Relaxed structures from a DFT study of HfI4 adsorbed on bare monoclinic WO3(001)

They can include metastable forms and reference structures, such as a clean host or a free molecule. Learned potentials proposed many of the starting structures, and made any amorphous part.

A slab (HfI4O96W32), relaxed in r2SCAN+rVV10 with the first 64 atoms held:
133
Lattice="10.4162 0 0 -0.0416 10.4161 0 0 0 37" pbc="T T F"
O 4.424 1.112 5
O 9.318 1.441 5.007
O 9.612 6.32 5
O 4.089 6.649 5.007
W 4.149 1.048 6.661
W 9.277 1.123 6.662
O 8.126 4.812 6.746
O 2.88 4.854 6.699
W 4.048 6.331 6.662
W 9.336 6.256 6.661
O 2.897 10.02 6.746
O 8.067 10.062 6.699
O 2.665 2.281 6.782
O 5.561 5.127 6.781
O 7.852 7.489 6.782
O 0.332 10.335 6.781
O 7.856 2.3 7.171
O 0.109 2.528 7.24
O 5.28 2.561 7.194
O 0.368 5.108 7.168
O 2.628 7.508 7.171
O 5.297 7.737 7.24
O 0.051 7.769 7.194
O 5.555 10.316 7.168
W 1.564 3.659 7.407
W 6.673 3.763 7.408
W 6.751 8.867 7.407
W 1.444 8.971 7.408
O 9.296 0.739 8.964
O 3.805 1.02 8.976
O 4.067 5.947 8.964
O 8.992 6.228 8.976
O 1.916 3.687 9.095
O 6.723 4.072 9.104
O 7.103 8.895 9.095
O 1.494 9.28 9.104
W 4.215 0.994 10.665
W 9.344 1.102 10.664
O 0.459 2.131 10.727
O 5.624 2.179 10.667
O 8.207 2.538 10.728
O 0.05 4.708 10.725
W 9.402 6.202 10.665
W 4.115 6.31 10.664
O 5.646 7.339 10.727
O 0.395 7.387 10.667
O 2.978 7.746 10.728
O 5.237 9.916 10.725
O 3.039 2.491 11.233
O 5.211 4.751 11.222
O 2.626 5.152 11.223
O 8.226 7.699 11.233
O -0.018 9.959 11.222
O 7.813 10.36 11.223
W 1.601 3.622 11.293
W 6.707 3.693 11.293
O 7.883 5.107 11.284
W 6.788 8.83 11.293
W 1.478 8.902 11.293
O 2.654 10.315 11.284
O 4.554 1.029 12.857
O 9.432 1.367 12.868
O 9.741 6.237 12.857
O 4.203 6.575 12.868
O 6.739 3.244 12.974
O 1.206 3.594 12.987
O 1.515 8.462 12.981
O 6.395 8.795 12.987
W 9.475 0.917 14.548
W 4.152 0.991 14.549
O 2.716 2.129 14.602
O 3.078 4.721 14.579
O 8.333 4.657 14.599
O 5.759 5.088 14.608
W 4.257 6.126 14.556
W 9.338 6.184 14.557
O 7.915 7.332 14.64
O 3.1 9.878 14.612
O 8.267 9.916 14.554
O 0.527 10.296 14.605
O 7.961 2.064 15.11
O 5.287 2.503 15.118
O 0.5 5.132 15.109
O 2.739 7.298 15.12
O 0.073 7.708 15.118
O 5.683 10.349 15.087
O 0.12 2.451 15.159
W 6.829 3.498 15.168
W 1.541 3.619 15.17
O 5.32 7.664 15.164
W 1.596 8.713 15.156
W 6.728 8.842 15.171
O 9.489 0.545 16.727
O 3.862 0.926 16.739
O 4.281 5.792 16.744
O 9.07 6.101 16.753
O 1.936 3.553 16.859
O 6.9 3.872 16.862
O 7.102 8.862 16.865
O 1.646 9.112 16.873
W 9.528 0.815 18.433
W 4.214 1.001 18.429
W 4.323 6.023 18.466
W 9.399 6.195 18.457
O 0.477 7.277 18.475
O 3.13 7.592 18.53
O 5.708 2.054 18.551
O 0.515 2.004 18.716
O 8.386 2.346 18.66
O 0.128 4.667 18.666
O 5.702 7.259 18.659
O 5.303 9.921 18.767
O 8.3 7.62 18.924
O 5.379 4.622 18.986
O 2.77 5.037 18.952
W 1.736 8.694 18.984
O 0.136 9.837 19.024
O 3.142 2.366 19.054
W 6.965 3.477 19.145
O 8.014 5.01 19.098
O 2.787 10.213 19.108
O 7.986 10.275 19.077
W 1.588 3.581 19.152
W 6.789 8.791 19.168
O 1.686 8.228 20.687
O 6.886 3.18 20.806
O 1.411 3.588 20.832
O 6.628 8.679 20.844
I 9.677 6.277 21.67
I 4.218 6.38 21.657
Hf 1.72 7.256 22.539
I 1.696 9.669 23.703
I 1.759 5.646 24.714

A slab (HfI4O96W32), relaxed in r2SCAN+rVV10 with the first 64 atoms held:
133
Lattice="10.4162 0 0 -0.0416 10.4161 0 0 0 37" pbc="T T F"
O 4.424 1.112 5
O 9.318 1.441 5.007
O 9.612 6.32 5
O 4.089 6.649 5.007
W 4.149 1.048 6.661
W 9.277 1.123 6.662
O 8.126 4.812 6.746
O 2.88 4.854 6.699
W 4.048 6.331 6.662
W 9.336 6.256 6.661
O 2.897 10.02 6.746
O 8.067 10.062 6.699
O 2.665 2.281 6.782
O 5.561 5.127 6.781
O 7.852 7.489 6.782
O 0.332 10.335 6.781
O 7.856 2.3 7.171
O 0.109 2.528 7.24
O 5.28 2.561 7.194
O 0.368 5.108 7.168
O 2.628 7.508 7.171
O 5.297 7.737 7.24
O 0.051 7.769 7.194
O 5.555 10.316 7.168
W 1.564 3.659 7.407
W 6.673 3.763 7.408
W 6.751 8.867 7.407
W 1.444 8.971 7.408
O 9.296 0.739 8.964
O 3.805 1.02 8.976
O 4.067 5.947 8.964
O 8.992 6.228 8.976
O 1.916 3.687 9.095
O 6.723 4.072 9.104
O 7.103 8.895 9.095
O 1.494 9.28 9.104
W 4.215 0.994 10.665
W 9.344 1.102 10.664
O 0.459 2.131 10.727
O 5.624 2.179 10.667
O 8.207 2.538 10.728
O 0.05 4.708 10.725
W 9.402 6.202 10.665
W 4.115 6.31 10.664
O 5.646 7.339 10.727
O 0.395 7.387 10.667
O 2.978 7.746 10.728
O 5.237 9.916 10.725
O 3.039 2.491 11.233
O 5.211 4.751 11.222
O 2.626 5.152 11.223
O 8.226 7.699 11.233
O -0.018 9.959 11.222
O 7.813 10.36 11.223
W 1.601 3.622 11.293
W 6.707 3.693 11.293
O 7.883 5.107 11.284
W 6.788 8.83 11.293
W 1.478 8.902 11.293
O 2.654 10.315 11.284
O 4.554 1.029 12.857
O 9.432 1.367 12.868
O 9.741 6.237 12.857
O 4.203 6.575 12.868
O 6.739 3.245 12.974
O 1.206 3.596 12.987
O 1.513 8.461 12.981
O 6.396 8.798 12.987
W 9.476 0.922 14.549
W 4.152 0.991 14.549
O 2.717 2.133 14.601
O 3.078 4.724 14.585
O 8.33 4.659 14.601
O 5.758 5.088 14.608
W 4.259 6.129 14.557
W 9.339 6.184 14.557
O 7.917 7.335 14.64
O 3.096 9.88 14.607
O 8.265 9.921 14.558
O 0.524 10.297 14.608
O 7.962 2.068 15.111
O 5.287 2.502 15.118
O 0.498 5.132 15.109
O 2.741 7.3 15.119
O 0.074 7.706 15.12
O 5.678 10.348 15.095
O 0.12 2.452 15.157
W 6.826 3.499 15.169
W 1.542 3.621 15.172
O 5.323 7.664 15.165
W 1.596 8.713 15.154
W 6.732 8.844 15.175
O 9.485 0.556 16.737
O 3.844 0.935 16.735
O 4.284 5.8 16.749
O 9.065 6.102 16.754
O 1.925 3.554 16.863
O 6.892 3.871 16.863
O 7.112 8.862 16.869
O 1.649 9.111 16.87
W 9.479 0.871 18.435
W 4.143 1.034 18.434
W 4.279 6.094 18.461
W 9.327 6.225 18.466
O 2.729 7.273 18.518
O 0.089 7.656 18.532
O 5.322 2.434 18.607
O 5.314 7.632 18.608
O 7.989 2.041 18.658
O 0.139 2.364 18.677
O 0.422 5.047 18.662
O 5.582 10.292 18.757
O 7.894 7.3 18.941
O 3.072 4.722 19.002
O 5.684 5.03 19.006
W 1.66 8.714 18.985
O 0.426 10.219 19.038
O 2.756 2.061 19.076
O 8.32 4.699 19.061
O 3.08 9.91 19.051
O 8.263 9.965 19.126
W 6.89 3.508 19.152
W 1.554 3.633 19.161
W 6.736 8.837 19.172
O 1.583 8.298 20.698
O 6.789 3.256 20.819
O 1.333 3.668 20.835
O 6.51 8.745 20.841
I 4.095 6.438 21.675
I 9.564 6.372 21.686
Hf 1.61 7.342 22.56
I 1.59 9.767 23.699
I 1.64 5.757 24.751

A slab (HfI4O96W32), relaxed in r2SCAN+rVV10 with the first 64 atoms held:
133
Lattice="10.4162 0 0 -0.0416 10.4161 0 0 0 37" pbc="T T F"
O 4.424 1.112 5
O 9.318 1.441 5.007
O 9.612 6.32 5
O 4.089 6.649 5.007
W 4.149 1.048 6.661
W 9.277 1.123 6.662
O 8.126 4.812 6.746
O 2.88 4.854 6.699
W 4.048 6.331 6.662
W 9.336 6.256 6.661
O 2.897 10.02 6.746
O 8.067 10.062 6.699
O 2.665 2.281 6.782
O 5.561 5.127 6.781
O 7.852 7.489 6.782
O 0.332 10.335 6.781
O 7.856 2.3 7.171
O 0.109 2.528 7.24
O 5.28 2.561 7.194
O 0.368 5.108 7.168
O 2.628 7.508 7.171
O 5.297 7.737 7.24
O 0.051 7.769 7.194
O 5.555 10.316 7.168
W 1.564 3.659 7.407
W 6.673 3.763 7.408
W 6.751 8.867 7.407
W 1.444 8.971 7.408
O 9.296 0.739 8.964
O 3.805 1.02 8.976
O 4.067 5.947 8.964
O 8.992 6.228 8.976
O 1.916 3.687 9.095
O 6.723 4.072 9.104
O 7.103 8.895 9.095
O 1.494 9.28 9.104
W 4.215 0.994 10.665
W 9.344 1.102 10.664
O 0.459 2.131 10.727
O 5.624 2.179 10.667
O 8.207 2.538 10.728
O 0.05 4.708 10.725
W 9.402 6.202 10.665
W 4.115 6.31 10.664
O 5.646 7.339 10.727
O 0.395 7.387 10.667
O 2.978 7.746 10.728
O 5.237 9.916 10.725
O 3.039 2.491 11.233
O 5.211 4.751 11.222
O 2.626 5.152 11.223
O 8.226 7.699 11.233
O -0.018 9.959 11.222
O 7.813 10.36 11.223
W 1.601 3.622 11.293
W 6.707 3.693 11.293
O 7.883 5.107 11.284
W 6.788 8.83 11.293
W 1.478 8.902 11.293
O 2.654 10.315 11.284
O 4.554 1.029 12.857
O 9.432 1.367 12.868
O 9.741 6.237 12.857
O 4.203 6.575 12.868
O 6.718 3.229 12.98
O 1.209 3.596 12.986
O 1.472 8.442 12.967
O 6.411 8.795 12.99
W 4.124 0.929 14.544
O 8.336 4.64 14.533
O 3.078 9.839 14.533
W 9.492 0.929 14.563
O 2.727 2.122 14.603
O 3.082 4.718 14.562
O 5.74 5.084 14.606
W 4.241 6.152 14.56
W 9.344 6.154 14.556
O 8.28 9.919 14.574
O 0.53 10.285 14.612
O 7.917 7.306 14.683
O 7.955 2.066 15.082
W 6.802 3.483 15.074
O 0.496 5.125 15.118
O 2.709 7.284 15.053
O 5.325 7.674 15.145
O 5.672 10.34 15.093
O 0.145 2.455 15.16
O 5.292 2.481 15.163
W 1.573 3.624 15.171
O 0.034 7.682 15.164
W 1.554 8.69 15.177
W 6.751 8.84 15.172
O 3.693 0.759 16.684
O 4.173 5.938 16.723
O 9.55 0.6 16.754
O 6.999 3.974 16.768
O 2.002 3.599 16.852
O 9.035 5.946 16.893
O 7.116 8.86 16.863
O 1.66 9.032 16.874
O 5.698 1.939 18.106
W 4.036 0.804 18.38
O 8.385 2.399 18.383
W 4.362 6.118 18.446
W 9.63 0.896 18.478
O 0.664 2.017 18.603
O 5.429 4.609 18.65
W 9.312 6.036 18.606
O 0.418 7.194 18.645
O 5.71 7.335 18.59
W 6.768 3.252 18.66
O 0.198 4.626 18.758
O 3.117 7.553 18.774
O 5.305 9.955 18.786
O 3.301 2.352 19.024
O 2.884 5.034 19.041
O 8.269 7.545 18.979
O 0.126 9.835 19.034
O 8.004 10.288 18.987
O 2.698 10.175 19.091
W 1.722 3.595 19.158
W 1.587 8.549 19.195
W 6.87 8.853 19.162
O 8.006 4.858 19.356
O 6.604 2.98 20.431
O 1.581 3.485 20.832
O 6.689 8.783 20.838
O 1.562 8.359 20.869
I 9.331 1.8 21.456
Hf 7.683 4.284 21.561
I 5.263 5.836 21.593
I 9.736 6.168 21.742
I 7.414 3.84 24.205

A slab (HfI4O96W32), relaxed in r2SCAN+rVV10 with the first 64 atoms held:
133
Lattice="10.4162 0 0 -0.0416 10.4161 0 0 0 37" pbc="T T F"
O 4.424 1.112 5
O 9.318 1.441 5.007
O 9.612 6.32 5
O 4.089 6.649 5.007
W 4.149 1.048 6.661
W 9.277 1.123 6.662
O 8.126 4.812 6.746
O 2.88 4.854 6.699
W 4.048 6.331 6.662
W 9.336 6.256 6.661
O 2.897 10.02 6.746
O 8.067 10.062 6.699
O 2.665 2.281 6.782
O 5.561 5.127 6.781
O 7.852 7.489 6.782
O 0.332 10.335 6.781
O 7.856 2.3 7.171
O 0.109 2.528 7.24
O 5.28 2.561 7.194
O 0.368 5.108 7.168
O 2.628 7.508 7.171
O 5.297 7.737 7.24
O 0.051 7.769 7.194
O 5.555 10.316 7.168
W 1.564 3.659 7.407
W 6.673 3.763 7.408
W 6.751 8.867 7.407
W 1.444 8.971 7.408
O 9.296 0.739 8.964
O 3.805 1.02 8.976
O 4.067 5.947 8.964
O 8.992 6.228 8.976
O 1.916 3.687 9.095
O 6.723 4.072 9.104
O 7.103 8.895 9.095
O 1.494 9.28 9.104
W 4.215 0.994 10.665
W 9.344 1.102 10.664
O 0.459 2.131 10.727
O 5.624 2.179 10.667
O 8.207 2.538 10.728
O 0.05 4.708 10.725
W 9.402 6.202 10.665
W 4.115 6.31 10.664
O 5.646 7.339 10.727
O 0.395 7.387 10.667
O 2.978 7.746 10.728
O 5.237 9.916 10.725
O 3.039 2.491 11.233
O 5.211 4.751 11.222
O 2.626 5.152 11.223
O 8.226 7.699 11.233
O -0.018 9.959 11.222
O 7.813 10.36 11.223
W 1.601 3.622 11.293
W 6.707 3.693 11.293
O 7.883 5.107 11.284
W 6.788 8.83 11.293
W 1.478 8.902 11.293
O 2.654 10.315 11.284
O 4.554 1.029 12.857
O 9.432 1.367 12.868
O 9.741 6.237 12.857
O 4.203 6.575 12.868
O 6.738 3.268 12.992
O 1.193 3.597 12.995
O 1.516 8.455 12.978
O 6.352 8.814 12.979
W 9.465 0.889 14.545
W 4.143 0.997 14.548
O 3.051 4.718 14.531
W 4.231 6.123 14.548
W 9.305 6.231 14.544
O 7.876 7.353 14.524
O 8.227 9.927 14.51
O 2.725 2.139 14.574
O 8.309 4.674 14.609
O 5.74 5.086 14.643
O 3.094 9.884 14.628
O 0.515 10.278 14.586
O 7.968 2.096 15.122
O 5.312 2.511 15.134
W 1.515 3.631 15.13
O 0.463 5.113 15.132
O 2.723 7.28 15.105
O 0.052 7.7 15.113
W 6.694 8.837 15.149
O 5.661 10.354 15.134
O 0.141 2.432 15.171
W 6.84 3.517 15.174
O 5.288 7.659 15.162
W 1.595 8.71 15.166
O 9.441 0.475 16.66
O 3.816 1.008 16.746
O 4.197 5.751 16.728
O 8.887 6.214 16.663
O 2.003 3.571 16.834
O 7.123 8.767 16.824
O 6.919 3.91 16.923
O 1.648 9.075 16.868
O 0.433 5.07 18.192
W 9.354 6.236 18.334
W 9.445 0.851 18.355
W 4.091 0.955 18.447
O 0.196 2.331 18.356
W 4.197 6.098 18.42
O 8.009 2.116 18.477
O 2.781 7.321 18.638
O 5.343 7.532 18.649
O 5.521 10.215 18.626
O 0.118 7.592 18.657
O 5.352 2.369 18.832
W 1.509 3.625 18.876
W 6.786 3.472 18.976
O 5.65 4.979 19.026
O 7.963 7.281 19.016
O 8.187 9.978 18.985
O 0.378 10.185 18.985
O 2.734 2.174 19.079
O 2.978 4.804 19.128
W 1.598 8.739 19.145
O 3.021 9.989 19.102
W 6.729 8.79 19.153
O 8.594 4.729 19.32
O 0.636 3.829 20.443
O 7.172 3.293 20.711
O 1.59 8.489 20.844
O 6.492 8.833 20.824
Hf 9.1 3.939 21.164
I 9.376 1.205 21.718
I 1.437 6.488 22.35
I 7.91 5.939 22.585
I 0.817 4.142 23.594
